Relaxed point defects in Be4BS4P (R3m)

Each is one defect in a periodic cell, named by the atoms that it adds and removes. Nearby atoms may have rearranged, and its site needn't be the most stable one. Unless it was free, the lattice is the bulk crystal's, which may come from another functional.

Li in place of one Be atom (B9Be35LiP9S36, atomic moments summing to 0.7 μB), loosely relaxed in HSE06:
90
Lattice="-5.0559 -8.7571 0 5.0559 -8.7571 0 1.6853 -4.865 14.081" pbc="T T T"
Be 0.002 -5.832 0.002
Be 3.358 -5.833 0.01
Be 1.68 -2.926 0.009
S -0.015 -17.516 2.096
S -1.699 -14.592 2.108
S 1.677 -14.594 2.094
S -3.381 -11.68 2.105
S -0.011 -11.676 2.093
S 3.36 -11.675 2.084
S -1.695 -8.755 2.093
S 1.676 -8.757 2.085
S -0.007 -5.835 2.097
Be -0.001 -15.569 2.831
Be 1.684 -12.649 2.828
Be -3.376 -9.726 2.831
Be -0.006 -9.725 2.826
Be 3.363 -9.731 2.834
Be -1.687 -6.809 2.832
Be 1.677 -6.812 2.833
Be -0.009 -3.891 2.835
Be -1.691 -12.647 2.852
P 0.008 -15.574 5.012
P -1.702 -12.651 5.036
P 1.693 -12.656 5.012
P -3.375 -9.722 5.012
P -0.007 -9.715 5.011
P 3.372 -9.734 5.026
P -1.683 -6.812 5.022
P 1.668 -6.811 5.015
P -0.004 -3.893 5.016
B 0.016 -17.507 5.675
B -1.647 -14.619 5.685
B 1.705 -14.592 5.672
B 0.062 -11.652 5.687
B 3.389 -11.672 5.679
B -3.37 -11.646 5.682
B 1.713 -8.752 5.684
B -1.674 -8.75 5.673
B 0.012 -5.828 5.675
S 0.002 -17.514 7.649
S -1.684 -14.699 7.605
S 1.679 -14.594 7.648
S 3.371 -11.68 7.649
S -3.453 -11.627 7.61
S 0.095 -11.622 7.601
S -1.688 -8.76 7.649
S 1.684 -8.757 7.648
S -0.002 -5.837 7.651
Be 1.669 -18.504 8.393
Be -0.019 -15.579 8.395
Be 3.367 -15.569 8.396
Be 1.684 -12.64 8.398
Be 5.062 -12.635 8.395
Be 0.001 -9.735 8.399
Be 3.374 -9.733 8.4
Be 1.691 -6.812 8.397
Li -1.688 -12.652 8.484
S 1.691 -18.493 10.492
S 0 -15.565 10.492
S 3.377 -15.567 10.484
S 1.688 -12.643 10.491
S 5.07 -12.642 10.49
S 0.009 -9.735 10.49
S 3.38 -9.729 10.488
S 1.7 -6.807 10.489
S -1.676 -12.647 10.681
Be 0.008 -17.511 11.237
Be 3.371 -17.518 11.23
Be 1.682 -14.592 11.23
Be 5.063 -14.59 11.228
Be 3.375 -11.679 11.235
Be 1.686 -8.753 11.234
Be 1.696 -20.436 11.288
Be -1.682 -14.585 11.287
Be -0.004 -11.679 11.285
S -0.002 -17.514 13.331
S 3.37 -17.514 13.322
S 1.684 -14.594 13.322
S 5.056 -14.594 13.319
S 3.372 -11.673 13.328
S 1.688 -8.756 13.326
S 1.668 -20.423 13.369
S -1.686 -14.613 13.367
S 0.017 -11.665 13.364
Be 3.366 -19.459 14.078
Be 1.678 -16.541 14.069
Be -0.006 -13.62 14.077
Be 3.365 -13.621 14.063
Be 6.734 -13.622 14.079
Be -0.005 -7.783 14.063
